Relaxed structures: R-3m PdCoO2(0001) on P6/mmm LaZn5(0001)

4 cells of PdCoO2(0001) on 1 of LaZn5(0001), with [11-20] along [11-20]; the film is strained by −4.0% and −4.0% in the plane and +1.9% along its normal. The learned potential PET-MAD placed the film on the substrate, for up to three pairs of terminations. DFT then relaxed up to 6 Å on each side of the interface, with the rest of the substrate held and the rest of the film rigid, and the same atoms of each slab alone.

The interface (8 Co, 3 La, 16 O, 8 Pd and 15 Zn atoms), relaxed in r2SCAN+rVV10:
50
Lattice="5.4098 0 0 -2.7049 4.685 0 0 0 35.84" pbc="T T F"
La 0.001 0.002 6.735
Zn 2.709 1.568 6.728
Zn 0 3.121 6.725
Zn 2.696 0 8.814
Zn -1.352 2.342 8.819
Zn 1.349 2.341 8.815
La 0 0.002 10.921
Zn 2.702 1.559 10.911
Zn 0.001 3.123 10.911
Zn -1.351 2.341 12.993
Zn 1.351 2.343 13.007
Zn 0.002 4.683 12.994
Zn 2.707 1.559 15.047
Zn -0.006 3.125 15.044
La 5.408 0 15.227
Zn 2.705 0 17.138
Zn 1.352 2.341 17.143
Zn 4.056 2.34 17.138
Pd 1.344 0.77 19.097
Pd 4.072 0.77 19.091
Pd 0.001 3.12 19.146
Pd 2.708 3.132 19.097
O 1.35 0.775 21.259
O 4.062 0.774 21.258
O 0 3.118 21.279
O 2.705 3.121 21.259
Co 1.357 2.335 22.265
Co 4.055 2.335 22.266
Co 0.002 4.683 22.266
Co 2.705 4.68 22.267
O 0.001 1.559 23.279
O 2.706 1.556 23.281
O -1.35 3.898 23.279
O 1.351 3.898 23.279
Pd -0.001 1.558 25.276
Pd 2.704 1.558 25.276
Pd -1.354 3.901 25.276
Pd 1.351 3.901 25.276
O -0.002 1.562 27.24
O 2.703 1.562 27.24
O -1.355 3.904 27.24
O 1.35 3.904 27.24
Co 1.349 0.78 28.279
Co 4.054 0.78 28.279
Co -0.003 3.123 28.279
Co 2.702 3.123 28.279
O 2.702 0 29.198
O 5.407 0 29.198
O 1.349 2.343 29.198
O 4.054 2.343 29.198

The strained slab of R-3m PdCoO2(0001) alone (8 Co, 16 O and 8 Pd atoms), relaxed in r2SCAN+rVV10:
32
Lattice="5.4098 0 0 -2.7049 4.685 0 0 0 23.04" pbc="T T F"
Pd 1.363 0.774 6.494
Pd 4.068 0.774 6.494
Pd 0.011 3.117 6.494
Pd 2.716 3.117 6.494
O 1.355 0.77 8.585
O 4.061 0.769 8.585
O 0.004 3.111 8.585
O 2.707 3.111 8.585
Co 1.355 2.33 9.59
Co 4.06 2.331 9.589
Co 0.003 4.673 9.588
Co 2.708 4.673 9.589
O 0.002 1.55 10.603
O 2.708 1.549 10.603
O -1.349 3.892 10.603
O 1.355 3.893 10.603
Pd 0.002 1.552 12.609
Pd 2.707 1.552 12.609
Pd -1.351 3.895 12.609
Pd 1.354 3.895 12.609
O 0 1.555 14.574
O 2.705 1.555 14.574
O -1.352 3.898 14.574
O 1.353 3.898 14.574
Co 1.352 0.774 15.612
Co 4.057 0.774 15.612
Co -0.001 3.116 15.612
Co 2.704 3.116 15.612
O 1.352 2.336 16.531
O 4.057 2.336 16.531
O 0 4.679 16.531
O 2.705 4.679 16.531

The interface (8 Co, 3 La, 16 O, 8 Pd and 15 Zn atoms), relaxed in r2SCAN+rVV10:
50
Lattice="5.4098 0 0 -2.7049 4.685 0 0 0 35.84" pbc="T T F"
Zn 1.352 2.348 6.583
Zn 4.053 2.34 6.584
Zn 0 4.683 6.585
La 0.001 0.001 8.674
Zn 2.703 1.562 8.75
Zn 0.001 3.123 8.749
Zn 2.705 0 10.795
Zn -1.351 2.341 10.796
Zn 1.353 2.344 10.797
La 0 0 12.887
Zn 2.698 1.565 12.881
Zn 0.007 3.12 12.882
Zn 2.705 0 14.969
Zn -1.352 2.341 14.969
Zn 1.352 2.342 14.968
La 2.704 4.684 16.957
Zn 2.701 1.563 17.151
Zn 0.003 3.121 17.152
Pd -1.352 2.343 19.166
Pd 1.352 2.342 19.167
Pd 0 4.684 19.166
Pd 0 0 19.42
O 1.348 2.341 21.384
O 4.054 2.341 21.383
O -0.004 4.682 21.383
O 2.701 4.683 21.484
Co -0.004 1.569 22.417
Co 2.701 1.559 22.39
Co -1.349 3.897 22.417
Co 1.34 3.897 22.417
O 1.354 0.782 23.423
O 4.048 0.782 23.423
O -0.004 3.121 23.426
O 2.701 3.114 23.423
Pd 1.347 0.78 25.422
Pd 4.052 0.78 25.422
Pd -0.006 3.123 25.422
Pd 2.699 3.123 25.422
O 1.345 0.784 27.386
O 4.05 0.784 27.386
O -0.007 3.126 27.386
O 2.698 3.126 27.386
Co 2.697 0.002 28.425
Co 5.402 0.002 28.425
Co 1.344 2.345 28.425
Co 4.049 2.345 28.425
O -0.008 1.565 29.344
O 2.697 1.565 29.344
O -1.36 3.908 29.344
O 1.345 3.908 29.344

The interface (8 Co, 3 La, 16 O, 8 Pd and 15 Zn atoms), relaxed in r2SCAN+rVV10:
50
Lattice="5.4098 0 0 -2.7049 4.685 0 0 0 35.84" pbc="T T F"
Zn 1.352 2.348 6.763
Zn 4.053 2.34 6.764
Zn 0 4.683 6.765
La 0.001 0.001 8.854
Zn 2.703 1.562 8.93
Zn 0.001 3.123 8.929
Zn 2.705 0 10.975
Zn -1.351 2.341 10.976
Zn 1.353 2.344 10.977
La 0.002 0.001 12.999
Zn 2.706 1.563 13.067
Zn 0.004 3.123 13.073
Zn 2.713 0.018 15.118
Zn 1.374 2.333 15.123
Zn 4.047 2.331 15.118
La 0.004 0.001 17.088
Zn 0.013 3.119 17.059
Zn 2.699 1.568 17.252
O 1.382 0.795 18.964
O 4.041 0.796 18.961
O 0.006 3.125 19.005
O 2.712 3.099 18.965
Co 2.712 0.002 20.048
Co -1.346 2.344 20.048
Co 1.36 2.344 20.048
Co 0.007 0.002 20.067
O 0.007 1.564 21.045
O 2.712 1.563 21.047
O -1.345 3.905 21.046
O 1.359 3.906 21.045
Pd 0.004 1.565 23.061
Pd 2.709 1.565 23.061
Pd -1.348 3.907 23.061
Pd 1.357 3.907 23.061
O 0.001 1.567 25.054
O 2.706 1.567 25.054
O -1.351 3.91 25.054
O 1.354 3.91 25.054
Co 1.352 0.786 26.067
Co 4.057 0.786 26.067
Co 0 3.129 26.067
Co 2.705 3.129 26.067
O 0.001 0.006 27.056
O 2.706 0.006 27.056
O -1.351 2.349 27.056
O 1.353 2.349 27.056
Pd 0.015 0.018 29.167
Pd 2.72 0.018 29.167
Pd -1.337 2.36 29.167
Pd 1.368 2.36 29.167

The strained slab of R-3m PdCoO2(0001) alone (8 Co, 16 O and 8 Pd atoms), relaxed in r2SCAN+rVV10:
32
Lattice="5.4098 0 0 -2.7049 4.685 0 0 0 23.04" pbc="T T F"
O 1.37 0.779 6.466
O 4.074 0.778 6.466
O 0.017 3.121 6.465
O 2.722 3.121 6.466
Co -1.335 2.34 7.393
Co 1.369 2.34 7.393
Co -2.688 4.683 7.393
Co 0.017 4.683 7.394
O 0.017 1.559 8.437
O 2.722 1.56 8.437
O -1.336 3.902 8.437
O 1.37 3.902 8.437
Pd 0.014 1.558 10.417
Pd 2.719 1.558 10.417
Pd -1.338 3.901 10.417
Pd 1.367 3.901 10.417
O 0.012 1.557 12.422
O 2.717 1.557 12.422
O -1.34 3.9 12.422
O 1.365 3.9 12.422
Co 1.364 0.776 13.435
Co 4.069 0.776 13.435
Co 0.011 3.119 13.435
Co 2.716 3.119 13.435
O -1.34 2.339 14.424
O 1.365 2.339 14.424
O -2.693 4.681 14.424
O 0.012 4.681 14.424
Pd 0.026 0.008 16.535
Pd 2.731 0.008 16.535
Pd -1.326 2.35 16.535
Pd 1.379 2.35 16.535
